Relaxed point defects in Li4TaNb3O12 (R3)

Each is one defect in a periodic cell, named by the atoms that it adds and removes. Nearby atoms may have rearranged, and its site needn't be the most stable one. Unless it was free, the lattice is the bulk crystal's, which may come from another functional.

V in place of one Ta atom (Li16Nb12O48Ta3V, charge +3, atomic moments summing to 0.8 μB), loosely relaxed in r2SCAN:
80
Lattice="-10.2736 0 0 -5.1368 -8.8972 0 -5.1368 -2.9657 9.2416" pbc="T T T"
Li -15.381 -8.904 0.074
Li -7.612 -4.338 0.101
V -10.528 -5.567 0.581
O -9.096 -6.961 0.724
Ta -5.145 -5.949 0.665
Ta -2.58 -1.458 0.675
Ta -7.697 -1.438 0.667
O -9.455 -4.614 1.499
O -11.769 -8.993 1.559
O -6.702 -9.04 1.564
O -14.75 -7.462 1.575
O -11.881 -5.758 1.578
O -6.813 -5.697 1.559
O -4.126 -4.612 1.571
O -12.225 -3.019 1.568
O -7.077 -3.009 1.578
O -9.343 -1.274 1.582
O -4.247 -1.191 1.58
Li -5.138 -3.013 2.107
Li -12.846 -7.448 2.317
Li -10.319 -2.901 2.332
Li -7.544 -7.407 2.357
Nb -15.401 -8.899 2.99
Nb -12.863 -4.434 3.004
Nb -7.653 -4.443 3.017
Nb -10.378 -9.053 3.09
O -8.651 -8.677 3.798
O -8.407 -6.002 3.827
O -13.73 -8.699 3.89
O -11.265 -7.558 3.862
O -6.152 -7.557 3.877
O -13.517 -5.978 3.893
O -11.201 -4.257 3.883
O -6.014 -4.305 3.905
O -8.719 -3.116 3.875
O -3.569 -3.029 3.886
O -10.932 -1.544 3.893
O -5.93 -1.596 4.003
Li -15.426 -6.007 4.549
Li -7.837 -1.485 4.51
Li -7.645 -10.3 4.576
Li -10.292 -5.938 4.562
Nb -12.85 -7.426 5.328
Nb -7.741 -7.397 5.276
Nb -10.281 -2.98 5.316
Nb -4.99 -3.001 5.279
O -14.385 -10.522 6.241
O -9.34 -10.522 6.241
O -17.371 -8.978 6.162
O -9.396 -7.232 6.194
O -11.863 -6.063 6.194
O -6.694 -6.098 6.201
O -14.648 -4.536 6.223
O -9.614 -4.524 6.188
O -6.771 -2.982 6.205
O -11.934 -2.759 6.234
O -12.21 -8.98 6.279
O -14.506 -7.283 6.264
Li -15.484 -8.933 6.755
Li -10.273 -8.866 6.944
Li -7.762 -4.606 6.92
Li -12.754 -4.428 6.94
Nb -12.659 -10.646 7.42
Nb -10.293 -5.95 7.609
Nb -15.362 -5.85 7.574
Nb -17.938 -10.339 7.659
O -11.184 -10.215 8.526
O -8.733 -9.016 8.523
O -16.148 -7.452 8.539
O -10.956 -7.49 8.518
O -8.634 -5.717 8.524
O -11.307 -4.597 8.511
O -6.136 -4.6 8.526
O -8.383 -3.077 8.481
O -13.483 -3.015 8.535
O -16.309 -10.069 8.581
O -13.758 -5.753 8.569
O -13.867 -9.282 8.842
Li -10.303 -2.984 9.105
Li -7.844 -7.347 9.219

V in place of one Ta atom (Li44Nb33O132Ta10V), loosely relaxed in r2SCAN:
220
Lattice="10.2736 -8.8972 0 -10.2736 -2.9657 9.2416 -2.5684 -10.38 -9.2416" pbc="T T T"
Li -2.568 -10.376 -9.227
Ta 0 -11.863 -8.58
O 6.127 -19.417 -7.68
O 6.048 -16.125 -7.684
O 3.559 -14.969 -7.682
O 0.665 -13.395 -7.684
O -1.659 -11.678 -7.682
O -1.9 -8.944 -7.682
Li 5.137 -17.792 -6.962
Li 2.567 -13.346 -6.962
Nb 0 -14.83 -6.262
Nb 5.136 -14.825 -6.259
Nb -2.567 -10.381 -6.26
O 4.24 -19.098 -5.361
O 1.574 -17.921 -5.362
O -0.679 -16.377 -5.369
O 4.466 -16.367 -5.359
O 1.671 -14.652 -5.363
O 6.811 -14.642 -5.361
O -0.99 -13.473 -5.362
O 4.143 -13.475 -5.363
O -3.247 -11.919 -5.363
O 1.891 -11.92 -5.363
O -0.893 -10.201 -5.364
O -3.558 -9.023 -5.36
O 1.577 -9.026 -5.361
O -0.68 -7.467 -5.362
Li 2.576 -16.31 -4.647
Li -5.136 -11.863 -4.636
Li 0.004 -11.863 -4.637
Li 5.127 -11.868 -4.639
Li -2.569 -7.412 -4.637
Nb 0.012 -17.782 -3.934
Nb 7.717 -13.375 -3.926
Nb -2.563 -13.339 -3.942
Nb 2.552 -13.347 -3.934
Nb -5.133 -8.905 -3.941
Nb -0.008 -8.898 -3.943
O -1.671 -17.614 -3.054
O -4.141 -16.437 -3.057
O -1.888 -14.885 -3.052
O 5.815 -10.434 -3.052
O 3.464 -8.713 -3.059
O 0.991 -7.541 -3.05
O 0.682 -19.33 -3.046
O 3.466 -17.612 -3.047
O 0.992 -16.428 -3.042
O 3.251 -14.887 -3.044
O -4.234 -13.159 -3.037
O 0.894 -13.163 -3.045
O 6.035 -13.166 -3.045
O -6.711 -11.987 -3.043
O -1.581 -11.984 -3.036
O 3.561 -11.988 -3.047
O 8.697 -11.987 -3.05
O -4.451 -10.435 -3.037
O 0.67 -10.433 -3.037
O -1.674 -8.724 -3.035
O -4.14 -7.55 -3.035
O -1.883 -5.995 -3.042
Li -5.137 -14.822 -2.347
Li -0.002 -14.815 -2.338
Li 5.144 -14.832 -2.345
Li -7.696 -10.381 -2.34
Li 2.563 -10.382 -2.349
Li 7.703 -10.379 -2.348
Li -0.006 -5.942 -2.336
Li -2.569 -10.383 -2.221
Nb 0.002 -20.761 -1.63
Nb -2.565 -16.307 -1.63
Nb 2.579 -16.309 -1.624
Nb -5.09 -11.854 -1.6
Nb 5.136 -11.865 -1.633
Nb -0.031 -11.828 -1.601
Nb -2.584 -7.466 -1.596
Nb 2.565 -7.418 -1.632
Nb -0.007 -2.965 -1.628
O -1.003 -19.409 -0.733
O -3.234 -17.856 -0.735
O 1.904 -17.853 -0.728
O -6.027 -16.119 -0.734
O -0.895 -16.118 -0.732
O -8.708 -14.964 -0.732
O -3.565 -14.955 -0.734
O 1.568 -14.958 -0.727
O -10.942 -13.409 -0.734
O -5.797 -13.408 -0.73
O -0.673 -13.406 -0.731
O 4.47 -13.411 -0.732
O -8.6 -11.668 -0.73
O 1.669 -11.663 -0.73
O 6.807 -11.666 -0.734
O -3.47 -11.631 -0.692
O -6.135 -10.509 -0.727
O -1.035 -10.539 -0.69
O 4.131 -10.51 -0.733
O 9.268 -10.509 -0.732
O -3.199 -8.978 -0.689
O 1.894 -8.959 -0.736
O 7.039 -8.96 -0.735
O -6.024 -7.23 -0.73
O -0.894 -7.229 -0.729
O 4.241 -7.221 -0.736
O -3.573 -6.071 -0.727
O 1.566 -6.066 -0.73
O -0.671 -4.512 -0.73
O 1.669 -2.771 -0.735
Li -5.134 -17.794 0.015
Li 0.004 -17.792 0.015
Li -7.698 -13.346 0.009
Li -2.573 -13.291 -0.004
Li 2.568 -13.338 0.009
Li -5.084 -8.92 0.004
Li -0.036 -8.933 -0.003
Li 5.137 -8.895 0.013
Li -2.574 -4.451 0.009
Li 2.567 -4.449 0.014
Ta -2.569 -19.278 0.661
Ta -5.138 -14.827 0.655
Ta 0.003 -14.817 0.653
Ta -7.696 -10.386 0.654
Ta 2.57 -10.383 0.653
Ta 7.703 -10.379 0.662
Ta -5.132 -5.929 0.656
Ta -0.01 -5.936 0.654
Ta 5.138 -5.931 0.66
V -2.566 -10.382 0.769
O -1.942 -11.805 1.529
O -4.117 -10.209 1.529
O -1.648 -9.126 1.532
O -1.576 -17.933 1.557
O -4.465 -16.356 1.558
O 0.66 -16.351 1.561
O -6.793 -14.645 1.557
O -1.66 -14.608 1.554
O 3.478 -14.645 1.556
O -9.282 -13.485 1.556
O -4.142 -13.481 1.552
O 0.989 -13.477 1.556
O -7.03 -11.913 1.557
O 3.237 -11.908 1.558
O -9.354 -10.187 1.561
O 0.904 -10.189 1.55
O 6.045 -10.194 1.559
O -6.684 -9.052 1.556
O 3.556 -9.036 1.56
O -4.467 -7.467 1.554
O 0.639 -7.48 1.554
O 5.805 -7.462 1.558
O -1.665 -5.751 1.557
O 3.478 -5.747 1.557
O -4.149 -4.588 1.56
O 0.987 -4.6 1.562
O -1.901 -3.014 1.556
Li -2.565 -16.306 2.272
Li -10.271 -11.859 2.276
Li -5.119 -11.873 2.253
Li 5.136 -11.862 2.281
Li 0.001 -11.845 2.264
Li -7.706 -7.418 2.268
Li -2.584 -7.42 2.267
Li 2.562 -7.413 2.27
Li -0.001 -2.968 2.277
Nb -2.592 -13.37 2.984
Nb -7.706 -13.349 2.98
Nb 2.576 -13.347 2.978
Nb -10.274 -8.897 2.977
Nb -5.142 -8.868 2.984
Nb 0.031 -8.906 2.983
Nb 5.137 -8.897 2.979
Nb -2.567 -4.445 2.979
O -0.901 -13.152 3.848
O -0.996 -16.434 3.875
O -3.26 -14.879 3.886
O -6.032 -13.169 3.874
O -3.563 -11.98 3.863
O 1.579 -11.99 3.876
O -5.802 -10.436 3.851
O -0.683 -10.442 3.86
O 4.46 -10.435 3.879
O -8.596 -8.711 3.871
O -3.454 -8.717 3.86
O 1.675 -8.733 3.886
O -0.998 -7.552 3.851
O -6.116 -7.532 3.888
O -8.382 -5.99 3.878
O -3.248 -5.986 3.874
O -6.033 -4.265 3.877
O -0.897 -4.267 3.879
O -3.559 -3.092 3.881
Li -0.006 -14.821 4.583
Li -7.701 -10.378 4.584
Li -2.564 -10.378 4.57
Li 2.578 -10.389 4.602
Li -5.132 -5.917 4.601
Li 0 -5.935 4.585
Nb -5.135 -11.862 5.287
Nb -0.001 -11.865 5.286
Nb -7.721 -7.412 5.304
Nb -2.565 -7.414 5.288
Nb -5.125 -2.951 5.308
O 0.674 -13.407 6.184
O -1.675 -11.683 6.185
O -4.144 -10.503 6.188
O 0.99 -10.508 6.19
O -7.027 -8.953 6.188
O -1.886 -8.955 6.185
O -9.387 -7.24 6.197
O -4.238 -7.236 6.188
O -6.716 -6.059 6.196
O -4.458 -4.508 6.194
O -6.81 -2.783 6.194
Li -5.139 -8.896 6.895
Li 0.001 -8.895 6.895
Li -7.709 -4.446 6.894
Nb -2.568 -10.38 7.606
Nb -5.134 -5.931 7.611
O -0.896 -10.184 8.505
O -3.572 -9.03 8.506
O -5.803 -7.477 8.508
